Relaxed structures: I4/mmm TaNi2(110) on P-6m2 WC(10-11)

4 cells of TaNi2(110) on 6 of WC(10-11), with [001] along [10-1-2]; the film is strained by −1.7% and −2.9% in the plane and +1.6% along its normal. The learned potential PET-MAD placed the film on the substrate, for up to three pairs of terminations. DFT then relaxed up to 6 Å on each side of the interface, with the rest of the substrate held and the rest of the film rigid, and the same atoms of each slab alone.

The interface (42 C, 48 Ni, 24 Ta and 42 W atoms), relaxed in r2SCAN+rVV10:
156
Lattice="0 7.5774 0 -8.7147 0 0 0 0 38.4" pbc="T T F"
C -5.812 2.945 6.733
C -2.908 2.945 6.733
C -0.003 2.945 6.733
C -7.265 6.734 6.733
C -4.36 6.734 6.733
C -1.455 6.734 6.733
W -7.26 1.397 7.019
W -4.355 1.397 7.019
W -1.45 1.397 7.019
W -8.713 5.185 7.019
W -5.808 5.185 7.019
W -2.903 5.185 7.019
C -5.81 0.858 8.575
C -2.905 0.858 8.575
C -0.001 0.858 8.575
C -7.263 4.646 8.575
C -4.358 4.646 8.575
C -1.453 4.646 8.575
W -5.811 3.023 8.868
W -2.906 3.023 8.868
W -0.001 3.023 8.868
W -7.263 6.812 8.868
W -4.358 6.812 8.868
W -1.453 6.812 8.868
C -7.264 2.512 10.471
C -4.359 2.512 10.471
C -1.454 2.512 10.471
C -5.811 6.301 10.471
C -2.906 6.301 10.471
C -0.001 6.301 10.471
W -5.81 0.901 10.775
W -2.905 0.901 10.775
W 0 0.901 10.775
W -7.262 4.69 10.775
W -4.357 4.69 10.775
W -1.452 4.69 10.775
C -7.262 0.393 12.354
C -4.357 0.393 12.354
C -1.452 0.393 12.354
C -5.81 4.182 12.354
C -2.905 4.182 12.354
C 0 4.182 12.354
W -7.262 2.566 12.667
W -4.357 2.566 12.667
W -1.452 2.566 12.667
W -5.81 6.355 12.667
W -2.905 6.355 12.667
W 0 6.355 12.667
C -5.809 2.061 14.244
C -2.909 2.062 14.245
C -0.002 2.055 14.236
C -7.259 5.846 14.242
C -1.458 5.847 14.244
C -4.358 5.855 14.248
W -7.26 0.443 14.54
W -4.358 0.447 14.544
W -1.46 0.444 14.542
W -5.806 4.239 14.543
W -2.912 4.24 14.543
W -0.003 4.235 14.537
C -7.261 3.723 16.091
C -4.361 3.742 16.13
C -1.459 3.729 16.091
C -5.816 7.521 16.11
C -2.905 7.524 16.119
C -0.004 7.496 16.108
W -5.811 2.122 16.446
W -2.912 2.126 16.448
W -0.005 2.09 16.41
W -7.261 5.891 16.439
W -1.461 5.901 16.446
W -4.361 5.916 16.456
C -7.341 1.556 18.036
C -1.39 1.573 18.029
C -5.848 5.436 18.049
C -4.37 1.701 18.071
C -8.704 5.279 18.102
C -2.886 5.464 18.059
W -7.275 3.714 18.227
W -1.462 3.741 18.22
W -5.795 0.026 18.263
W -2.928 0.056 18.288
W -4.369 3.854 18.322
W -8.714 7.5 18.251
Ta -0.082 2.013 19.96
Ta -6.575 5.708 20.187
Ta -2.359 5.68 20.241
Ta -4.451 1.818 20.335
Ni -0.078 4.554 20.264
Ni -6.716 0.644 20.545
Ni -2.107 0.628 20.64
Ni -6.484 3.204 20.59
Ni -2.326 3.191 20.578
Ni -4.427 6.975 20.556
Ni -0.039 6.987 20.677
Ni -4.404 4.408 20.772
Ni -0.492 3.169 22.348
Ni -7.032 4.447 22.638
Ni -7.058 6.94 22.636
Ni -4.868 0.645 22.697
Ni -0.487 0.671 22.702
Ta -7.038 1.92 22.663
Ta -2.653 1.899 22.739
Ni -2.688 4.421 22.738
Ta -0.486 5.659 22.656
Ni -2.673 6.937 22.683
Ni -4.881 3.143 22.764
Ta -4.848 5.714 22.757
Ni -7.091 0.634 24.892
Ta -4.903 1.889 24.94
Ta -0.532 1.916 24.902
Ni -7.079 3.17 24.931
Ni -0.554 4.411 24.867
Ta -7.086 5.688 24.91
Ta -2.712 5.692 24.935
Ni -0.552 6.957 24.912
Ni -2.729 0.633 24.958
Ni -2.731 3.164 24.962
Ni -4.903 4.423 24.977
Ni -4.915 6.955 24.974
Ni -4.892 0.633 27.181
Ni -0.535 0.633 27.181
Ta -7.071 1.897 27.181
Ta -2.713 1.897 27.181
Ni -4.892 3.162 27.181
Ni -0.534 3.162 27.181
Ni -7.071 4.421 27.181
Ni -2.713 4.421 27.181
Ta -4.892 5.686 27.181
Ta -0.534 5.686 27.181
Ni -7.071 6.951 27.181
Ni -2.713 6.951 27.181
Ni -7.08 0.65 29.448
Ni -2.722 0.65 29.448
Ta -4.898 1.898 29.407
Ta -0.54 1.898 29.407
Ni -7.08 3.144 29.443
Ni -2.723 3.144 29.443
Ni -4.901 4.439 29.448
Ni -0.543 4.439 29.448
Ta -7.077 5.686 29.407
Ta -2.719 5.686 29.407
Ni -4.902 6.933 29.443
Ni -0.544 6.933 29.443
Ni -4.893 0.649 31.572
Ni -0.536 0.649 31.572
Ni -4.893 3.142 31.573
Ni -0.536 3.142 31.573
Ni -7.072 4.438 31.572
Ni -2.715 4.438 31.572
Ni -7.072 6.931 31.573
Ni -2.715 6.931 31.573
Ta -7.072 1.898 31.655
Ta -2.715 1.898 31.655
Ta -4.894 5.687 31.655
Ta -0.536 5.687 31.655

The strained slab of I4/mmm TaNi2(110) alone (48 Ni and 24 Ta atoms), relaxed in r2SCAN+rVV10:
72
Lattice="0 7.5774 0 -8.7147 0 0 0 0 25.6" pbc="T T F"
Ta -4.942 1.863 7.159
Ta -0.585 1.863 7.159
Ta -7.121 5.652 7.159
Ta -2.763 5.652 7.159
Ni -7.121 0.612 7.288
Ni -2.764 0.612 7.288
Ni -7.122 3.114 7.288
Ni -2.764 3.114 7.288
Ni -4.943 4.401 7.288
Ni -0.585 4.401 7.288
Ni -4.943 6.902 7.288
Ni -0.585 6.902 7.288
Ni -4.939 0.623 9.403
Ni -0.582 0.623 9.403
Ta -7.118 1.863 9.424
Ta -2.761 1.863 9.424
Ni -4.939 3.103 9.404
Ni -0.582 3.103 9.404
Ni -7.118 4.412 9.403
Ni -2.761 4.412 9.403
Ta -4.94 5.652 9.424
Ta -0.582 5.652 9.424
Ni -7.118 6.892 9.404
Ni -2.761 6.892 9.404
Ni -7.119 0.596 11.673
Ni -2.761 0.596 11.673
Ta -4.939 1.863 11.674
Ta -0.582 1.863 11.674
Ni -7.119 3.131 11.672
Ni -2.761 3.131 11.672
Ni -4.94 4.385 11.673
Ni -0.583 4.385 11.673
Ta -7.118 5.652 11.674
Ta -2.761 5.652 11.674
Ni -4.94 6.919 11.672
Ni -0.583 6.919 11.672
Ni -4.937 0.599 13.92
Ni -0.58 0.599 13.92
Ta -7.116 1.863 13.92
Ta -2.759 1.863 13.92
Ni -4.937 3.128 13.92
Ni -0.58 3.128 13.92
Ni -7.116 4.387 13.92
Ni -2.759 4.387 13.92
Ta -4.937 5.652 13.92
Ta -0.58 5.652 13.92
Ni -7.116 6.917 13.92
Ni -2.759 6.917 13.92
Ta -4.943 1.864 16.146
Ta -0.586 1.864 16.146
Ta -7.122 5.652 16.146
Ta -2.765 5.652 16.146
Ni -7.125 0.616 16.187
Ni -2.768 0.616 16.187
Ni -7.126 3.11 16.182
Ni -2.768 3.11 16.182
Ni -4.946 4.405 16.187
Ni -0.589 4.405 16.187
Ni -4.947 6.899 16.182
Ni -0.59 6.899 16.182
Ni -4.939 0.615 18.311
Ni -0.581 0.615 18.311
Ni -4.939 3.108 18.312
Ni -0.581 3.108 18.312
Ni -7.117 4.403 18.311
Ni -2.76 4.403 18.311
Ni -7.117 6.897 18.312
Ni -2.76 6.897 18.312
Ta -7.118 1.864 18.394
Ta -2.761 1.864 18.394
Ta -4.939 5.653 18.394
Ta -0.582 5.653 18.394
